Relaxed structures from a DFT study of these cases:
- an O vacancy with added H and OH near the interface of HfO2/SiO2 on Si0.75Ge0.25(001) strained to Si
- an O vacancy near the interface of HfO2/SiO2 on Si0.75Ge0.25(001) strained to Si

They can include metastable forms and reference structures, such as a clean host or a free molecule. Learned potentials proposed many of the starting structures, and made any amorphous part.

A periodic cell (Ge22H6Hf33O130Si100, charge +1, net moment 1 μB), relaxed in r2SCAN:
291
Lattice="10.8885 0 0 0 10.8885 0 1.0626 -0.3853 38.1647" pbc="T T T"
O 2.844 2.772 0.1
O 8.314 8.142 0.147
Si 4.05 3.87 0.21
Si 9.479 9.277 0.187
Si 1.592 1.756 0.316
Si 2.001 7.059 0.275
Si 4.073 9.396 0.264
Si 7.208 6.983 0.389
Si 7.505 1.807 0.468
Si 9.146 3.579 0.47
Ge 2.827 0.06 1.538
Si 0.249 8.143 1.491
Si 8.516 0.06 1.628
Si 5.681 2.78 1.601
Si 3.069 5.512 1.634
Ge 5.589 8.186 1.625
Ge 8.306 5.389 1.732
Ge 0.062 2.761 1.764
Si 4.295 1.381 2.921
Si 9.811 6.795 2.942
Ge 1.557 4.217 2.981
Si 1.518 9.526 2.961
Ge 7.019 9.621 2.952
Si 6.914 4.095 3.128
Si 4.333 6.812 3.1
Si 9.762 1.299 3.169
Ge 8.403 8.165 4.341
Si 5.611 0.046 4.37
Ge 2.931 2.74 4.354
Si 8.341 2.718 4.427
Si 0.195 5.509 4.432
Si 2.908 8.204 4.367
Si 0.255 -0.042 4.465
Si 5.646 5.476 4.509
Si 6.971 1.368 5.747
Si 1.562 6.854 5.745
Si 1.585 1.371 5.792
Si 4.255 4.108 5.777
Si 9.73 4.099 5.773
Si 7.04 6.835 5.807
Si 9.736 9.523 5.766
Si 4.282 9.553 5.758
Ge 8.348 0.003 7.143
Ge 5.605 2.716 7.149
Si 2.962 0.046 7.16
Si 0.206 2.734 7.154
Ge 2.896 5.479 7.164
Si 8.404 5.478 7.165
Ge 11.062 8.149 7.171
Si 5.658 8.199 7.156
Si 9.732 1.374 8.517
Si 1.532 4.101 8.549
Ge 6.995 4.124 8.527
Si 4.317 6.822 8.524
Ge 1.562 9.574 8.529
Si 4.283 1.368 8.586
Si 9.714 6.8 8.595
Si 6.998 9.534 8.562
Si 5.678 0.025 9.943
Si 11.026 0.002 9.914
Ge 8.355 2.708 9.95
Si 2.935 2.787 9.908
Si 5.621 5.465 9.939
Ge 2.962 8.181 9.938
Si 8.354 8.185 9.948
Si 11.082 5.445 9.952
Si 1.539 1.39 11.141
Si 9.688 4.117 11.297
Si 1.566 6.811 11.296
Si 6.971 6.823 11.276
Si 4.352 9.556 11.292
Si 7.001 1.346 11.385
Si 4.299 4.11 11.353
Si 9.69 9.544 11.355
Ge 2.928 0.09 12.539
Ge 11.039 2.65 12.569
Si 2.957 5.533 12.691
Ge 8.302 5.474 12.713
Ge 5.654 8.162 12.746
Si 11.105 8.163 12.663
Si 8.318 -0.023 12.799
Si 5.653 2.725 12.756
Ge 1.545 4.088 13.881
Si 1.612 9.578 13.908
Si 9.735 6.847 14.049
Si 4.281 1.329 14.072
Si 9.759 1.302 14.083
Si 6.962 4.086 14.171
Si 4.205 6.896 14.188
Ge 6.988 9.495 14.312
Si 2.641 2.525 15.226
Si 10.897 5.218 15.241
Si 8.7 2.955 15.336
Si 0.536 0.172 15.36
Si 3.247 8.763 15.372
H 9.707 9.504 15.364
Si 5.046 10.414 15.4
Si 5.767 5.702 15.471
Si 8.754 8.368 15.534
O 1.561 1.402 15.689
O 9.8 4.1 15.792
O 7.012 6.713 15.941
H 0.779 5.828 16.343
O 3.061 3.302 16.583
O 8.172 2.174 16.668
H 5.311 -0.05 16.804
O 11.305 10.35 16.837
O 5.056 5.369 16.9
H 7.049 6.873 16.892
O 2.501 8.64 16.854
O 8.857 8.029 17.165
Si 1.329 9.356 17.751
O 6.464 3.526 18.027
Si 2.577 3.328 18.132
Si 7.852 2.696 18.172
O 1.058 3.934 18.235
O 10.042 5.889 18.167
Si 5.286 4.598 18.304
Si 9.801 7.479 18.381
O 11.233 8.227 18.363
O 2.667 1.829 18.7
O 9.216 3.455 18.651
O 3.812 4.148 18.829
Si 10.501 4.465 18.823
O 2.029 10.178 18.95
O 7.436 1.485 19.128
O 5.944 5.546 19.441
Si 2.095 0.721 19.72
O 9.014 7.72 19.8
O 0.588 1.236 20.062
O 6.67 10.055 20.145
Si 7.535 0.53 20.42
O 10.733 4.713 20.388
O 9.134 0.249 20.583
Si 6.393 5.18 20.967
O 2.974 0.595 21.058
Si 10.394 1.015 21.219
O 7.838 4.521 21.224
Si 9.207 7.981 21.397
Hf 6.003 8.799 21.494
O 5.289 4.15 21.595
O 6.395 6.658 21.654
O 10.382 8.944 21.735
O 7.087 1.195 21.813
O 3.261 5.751 21.822
Hf 9.719 4.448 22.001
O 4.149 8.225 22.031
O 10.035 2.404 22.053
O 9.33 6.569 22.243
O 7.87 8.565 22.223
O 2.858 3.137 22.341
O 1.552 7.685 22.313
Si 3.895 4.361 22.358
O 11.034 0.265 22.507
Si 3.018 7.179 22.529
O 5.388 10.28 22.746
Hf 3.165 1.031 22.976
O 11.296 4.803 23.305
Hf 0.698 9.223 23.288
Hf 7.589 6.634 23.495
O 2.587 9.947 23.453
Hf 6.586 0.844 23.707
O 4.918 1.964 23.757
O 1.589 1.804 23.895
O 3.845 4.602 24.013
O 6.474 5.007 23.974
Hf 10.437 1.528 24.124
O 8.864 4.854 24.107
O 8.411 1.979 24.164
O 3.353 7.206 24.204
O 5.885 7.616 24.186
Hf 1.851 3.82 24.334
Hf 4.438 9.19 24.293
O 11.465 7.818 24.821
Hf 10.435 6.021 24.894
O 8.736 7.443 24.947
O 10.638 10.591 24.898
Hf 5.045 5.922 25.14
O 6.224 10.14 25.056
O 3.721 0.334 25.215
Hf 7.506 3.602 25.171
O 11.002 3.068 25.418
O 1.385 5.472 25.626
O 6.59 1.663 25.716
Hf 4.551 2.197 25.895
O 2.722 3.001 26.058
O 5.594 4.009 26.085
Hf 2.159 7.308 26.168
O 3.719 8.766 26.192
O 6.703 6.265 26.478
O 3.764 6.017 26.665
O 8.605 9.757 26.684
O 9.793 5.982 26.767
Hf 6.821 -0.258 26.922
Hf 8.301 7.577 26.943
Hf 10.522 10.409 26.949
O 1.456 0.766 27.008
O 1.282 9.109 27.027
O 8 3.748 27.064
Hf 3.02 10.466 27.064
O 9.925 1.443 27.188
Hf 0.939 2.705 27.312
O 4.695 0.874 27.515
O 6.498 8.799 27.716
Hf 6.511 4.905 28.045
O 1.943 6.889 28.229
O 9.976 7.932 28.178
O 7.27 1.118 28.356
O 10.392 3.901 28.362
Hf 8.877 2.484 28.533
O 2.243 3.776 28.476
O 4.906 3.646 28.597
Hf 3.377 5.459 28.645
O 8.024 6.16 28.704
Hf 9.956 5.843 28.906
O 5.224 6.37 29.006
O 2.77 9.708 29.022
O 10.619 10.322 29.033
Hf 0.835 8.5 29.133
Hf 5.6 1.866 29.358
O 0.923 1.854 29.506
Hf 5.767 8.31 29.544
O 7.297 3.457 29.559
O 5.409 10.465 29.815
O 3.731 1.492 30.057
O 11.067 6.927 30.275
O 9.275 1.87 30.432
Hf 2.356 2.953 30.354
O 2.907 5.099 30.536
O 7.383 8.188 30.524
Hf 10.898 0.478 30.74
Hf 3.607 10.347 30.673
O 9.532 4.655 30.892
O 4.401 8.452 31.046
O 0.921 9.35 31.043
O 5.851 2.491 31.394
Hf 7.926 3.23 31.545
O 1.947 0.846 31.759
O 1.052 3.678 31.805
Si 10.573 4.493 32.107
Si 7.707 8.394 32.092
O 3.498 3.367 32.228
O 7.071 4.916 32.226
Hf 11.158 7.855 32.286
O 9.879 0.08 32.434
O 2.387 7.201 32.416
O 9.166 7.834 32.369
O 7.455 9.942 32.462
Hf 2.508 5.172 32.603
Si 4.829 2.589 32.665
O 7.804 1.698 32.792
O 11.228 5.801 32.779
O 6.494 7.58 32.909
O 3.214 9.826 32.858
Si 8.404 0.234 33.07
Si 2.749 0.464 33.143
O 4.261 1.109 33.053
O 4.718 5.929 33.093
Hf 4.051 7.939 33.106
O 9.753 3.573 33.209
Si 6.367 5.927 33.234
O 5.437 3.313 33.999
O 11.201 8.707 34.086
O 1.923 0.769 34.463
O 2.428 5.172 34.573
O 8.256 0.047 34.697
O 7.177 5.827 34.653
Si 9.971 3.422 34.863
O 3.412 7.59 34.974
O 11.498 2.875 35.213
O 8.785 2.493 35.42
O 9.631 4.899 35.416
O 9.256 7.457 35.402
O 3.481 2.535 35.492
Si 5.108 2.788 35.518
Si 10.758 8.122 35.508
Si 1.948 1.956 35.572
Si 8.484 6.047 35.598
Si 2.433 6.427 35.584
Si 7.798 1.226 35.696
O 6.186 1.557 35.668
O 11.818 6.963 35.893
O 5.44 3.784 36.777
O 10.809 9.202 36.763
O 1.849 1.269 37.044
O 2.845 5.849 37.06
O 7.87 5.973 37.108
O 8.114 0.756 37.207
H 5.788 9.588 37.226
H 10.724 3.648 37.331
O 4.023 7.91 37.969

A periodic cell (Ge22H6Hf33O130Si100), relaxed in HSE06:
291
Lattice="10.8885 0 0 0 10.8885 0 1.0626 -0.3853 38.1647" pbc="T T T"
O 2.84 2.759 0.102
Si 4.044 3.854 0.237
O 8.31 8.135 0.15
Si 9.475 9.266 0.214
Si 1.595 1.741 0.34
Si 1.997 7.063 0.298
Si 4.063 9.391 0.289
Si 7.202 6.983 0.412
Si 7.494 1.799 0.504
Si 9.128 3.563 0.504
Si 0.242 8.135 1.507
Si 8.51 0.047 1.641
Ge 2.822 0.053 1.557
Si 5.67 2.77 1.622
Si 3.064 5.506 1.639
Ge 5.579 8.178 1.636
Ge 8.295 5.387 1.745
Ge 0.058 2.749 1.77
Si 4.289 1.372 2.946
Ge 1.549 4.213 2.994
Si 9.806 6.787 2.963
Si 1.51 9.518 2.978
Ge 7.011 9.613 2.971
Si 6.905 4.088 3.143
Si 4.327 6.8 3.115
Si 9.758 1.287 3.18
Ge 8.397 8.158 4.342
Si 5.606 0.039 4.374
Ge 2.922 2.736 4.353
Si 8.337 2.71 4.426
Si 0.193 5.504 4.434
Si 2.904 8.196 4.37
Si 5.64 5.469 4.518
Si 0.249 10.838 4.473
Si 6.966 1.365 5.75
Si 1.58 1.367 5.797
Si 4.246 4.102 5.784
Si 9.726 4.093 5.774
Si 7.036 6.83 5.815
Si 1.556 6.851 5.75
Si 4.277 9.546 5.764
Si 9.729 9.517 5.774
Ge 8.344 0.002 7.134
Si 0.2 2.729 7.149
Ge 5.598 2.711 7.139
Si 2.958 0.043 7.155
Ge 2.891 5.478 7.156
Si 8.401 5.473 7.159
Ge 11.057 8.144 7.165
Si 5.653 8.194 7.152
Si 9.729 1.372 8.516
Si 1.527 4.098 8.542
Ge 6.989 4.119 8.523
Si 4.312 6.819 8.523
Ge 1.557 9.572 8.527
Si 4.279 1.364 8.584
Si 9.71 6.795 8.592
Si 6.994 9.533 8.557
Si 5.675 0.022 9.931
Si 11.023 0.001 9.899
Ge 8.352 2.708 9.933
Si 2.93 2.785 9.893
Si 11.08 5.441 9.94
Si 5.615 5.462 9.92
Ge 2.962 8.181 9.924
Si 8.35 8.184 9.932
Si 1.533 1.391 11.127
Si 4.295 4.11 11.338
Si 9.687 4.116 11.285
Si 1.564 6.81 11.283
Si 6.963 6.822 11.256
Si 9.687 9.543 11.34
Si 4.348 9.559 11.284
Si 6.998 1.346 11.372
Ge 2.926 0.095 12.513
Ge 11.032 2.649 12.544
Si 11.102 8.164 12.64
Si 5.647 2.725 12.733
Si 2.958 5.535 12.67
Ge 8.3 5.482 12.68
Ge 5.652 8.16 12.723
Si 8.317 -0.023 12.777
Ge 1.544 4.086 13.859
Si 1.61 9.58 13.886
Si 9.731 6.851 14.025
Si 4.277 1.331 14.053
Si 9.754 1.303 14.068
Si 6.961 4.093 14.138
Si 4.205 6.895 14.171
Ge 6.989 9.493 14.289
Si 2.639 2.521 15.2
Si 10.885 5.217 15.203
Si 0.535 0.175 15.326
Si 8.691 2.963 15.3
Si 3.25 8.766 15.338
Si 5.776 5.706 15.438
H 9.711 9.5 15.355
Si 5.044 10.41 15.366
Si 8.749 8.367 15.51
O 1.559 1.402 15.666
O 9.785 4.106 15.762
O 7.006 6.733 15.91
H 0.751 5.821 16.32
O 8.155 2.2 16.644
O 3.052 3.293 16.569
H 5.3 -0.06 16.774
O 2.508 8.653 16.83
O 11.309 10.362 16.813
O 5.095 5.356 16.882
H 7.048 6.883 16.858
O 8.856 8.027 17.152
Si 1.337 9.372 17.714
Si 2.574 3.341 18.109
O 6.453 3.503 18.07
Si 7.858 2.699 18.15
O 1.059 3.949 18.231
O 10.06 5.911 18.179
Si 5.289 4.596 18.288
O 11.239 8.253 18.345
Si 9.812 7.5 18.361
O 9.211 3.476 18.628
O 2.657 1.855 18.712
O 3.807 4.164 18.802
Si 10.501 4.476 18.805
O 2.036 10.194 18.921
O 7.487 1.473 19.11
O 5.935 5.542 19.439
Si 2.087 0.727 19.699
O 9.04 7.745 19.794
O 0.576 1.219 20.056
O 6.67 10.063 20.136
Si 7.539 0.533 20.409
O 10.716 4.693 20.379
O 9.129 0.239 20.617
O 2.958 0.605 21.045
Si 6.377 5.179 20.961
Si 10.396 1.009 21.221
O 7.818 4.527 21.243
Si 9.205 7.978 21.391
Hf 5.998 8.794 21.468
O 5.271 4.16 21.598
O 6.374 6.655 21.651
O 7.071 1.202 21.794
O 3.248 5.764 21.835
O 10.36 8.938 21.789
Hf 9.709 4.447 21.99
O 4.153 8.23 22.043
O 10.038 2.398 22.056
O 9.319 6.562 22.229
O 7.855 8.546 22.202
O 2.849 3.154 22.35
O 1.558 7.705 22.32
Si 3.884 4.374 22.364
O 11.047 0.269 22.508
Si 3.019 7.192 22.538
O 5.415 10.259 22.744
Hf 3.143 1.04 22.958
O 11.273 4.797 23.312
Hf 0.703 9.234 23.302
Hf 7.578 6.629 23.483
O 2.599 9.958 23.452
Hf 6.582 0.848 23.688
O 4.899 1.943 23.743
O 1.582 1.819 23.89
O 3.84 4.609 24.017
O 6.468 5.009 23.987
Hf 10.437 1.541 24.116
O 8.852 4.86 24.107
O 8.406 1.985 24.162
O 3.352 7.216 24.21
O 5.882 7.608 24.2
Hf 1.843 3.83 24.341
Hf 4.446 9.195 24.292
O 11.46 7.826 24.829
Hf 10.424 6.028 24.891
O 8.726 7.433 24.942
O 10.639 10.61 24.902
O 6.223 10.155 25.057
O 3.715 0.335 25.23
Hf 7.498 3.607 25.179
Hf 5.044 5.92 25.154
O 11.003 3.064 25.424
O 1.376 5.483 25.617
O 6.579 1.675 25.694
Hf 4.542 2.19 25.878
O 2.716 3.004 26.055
O 5.586 4.009 26.095
Hf 2.157 7.314 26.175
O 3.71 8.774 26.19
O 6.698 6.267 26.492
O 3.755 6.025 26.671
O 8.611 9.76 26.684
O 9.786 5.992 26.767
Hf 6.829 -0.249 26.919
Hf 8.303 7.575 26.944
O 1.459 0.769 27.02
O 1.283 9.117 27.037
Hf 10.528 10.422 26.955
O 7.987 3.75 27.073
Hf 3.021 10.468 27.076
O 9.93 1.451 27.207
Hf 0.937 2.706 27.323
O 4.695 0.892 27.512
O 6.505 8.819 27.724
Hf 6.512 4.914 28.06
O 1.943 6.895 28.23
O 9.978 7.927 28.182
O 7.263 1.134 28.346
O 10.388 3.909 28.363
Hf 8.874 2.494 28.543
O 2.243 3.778 28.481
O 4.91 3.672 28.626
Hf 3.379 5.462 28.654
O 8.026 6.169 28.706
Hf 9.958 5.852 28.909
O 5.218 6.39 29.008
O 2.773 9.713 29.037
O 10.623 10.321 29.033
Hf 0.833 8.504 29.14
Hf 5.598 1.875 29.366
O 0.922 1.861 29.52
O 7.298 3.459 29.571
Hf 5.769 8.328 29.553
O 5.407 10.48 29.813
O 3.732 1.503 30.059
O 11.066 6.929 30.273
O 9.269 1.865 30.43
Hf 2.356 2.963 30.363
O 2.896 5.097 30.537
O 7.38 8.208 30.536
Hf 10.894 0.478 30.745
Hf 3.612 10.361 30.686
O 9.543 4.641 30.914
O 0.902 9.35 31.047
O 4.414 8.476 31.057
O 5.855 2.489 31.406
Hf 7.93 3.232 31.561
O 1.948 0.837 31.761
O 1.064 3.678 31.823
Si 10.584 4.486 32.128
Si 7.716 8.399 32.101
O 3.51 3.378 32.222
O 7.074 4.914 32.244
Hf 11.163 7.855 32.305
O 9.881 0.088 32.438
O 2.4 7.205 32.42
O 9.174 7.837 32.358
O 7.469 9.943 32.482
Hf 2.518 5.178 32.618
Si 4.83 2.59 32.674
O 7.816 1.696 32.793
O 11.243 5.801 32.775
O 6.509 7.581 32.915
O 3.216 9.832 32.861
O 4.252 1.11 33.037
Si 8.413 0.238 33.087
O 4.734 5.944 33.102
Hf 4.058 7.944 33.124
Si 2.745 0.465 33.151
O 9.774 3.575 33.234
Si 6.382 5.932 33.251
O 5.427 3.301 34.013
O 11.187 8.704 34.097
O 1.92 0.774 34.464
O 2.444 5.191 34.577
O 8.265 0.054 34.708
O 7.189 5.834 34.663
Si 9.984 3.418 34.894
O 3.422 7.598 34.977
O 11.509 2.87 35.236
O 8.796 2.484 35.423
O 9.629 4.892 35.435
O 9.265 7.447 35.408
O 3.485 2.516 35.493
Si 5.109 2.775 35.539
Si 10.758 8.122 35.529
Si 1.954 1.941 35.597
Si 8.488 6.045 35.626
Si 2.445 6.438 35.6
Si 7.806 1.225 35.718
O 6.195 1.551 35.661
O 11.829 6.968 35.881
O 5.44 3.76 36.796
O 10.812 9.189 36.782
O 1.864 1.243 37.053
O 2.847 5.864 37.069
O 7.868 5.977 37.122
O 8.113 0.767 37.225
H 5.778 9.581 37.249
H 10.679 3.609 37.347
O 4.006 7.916 37.98
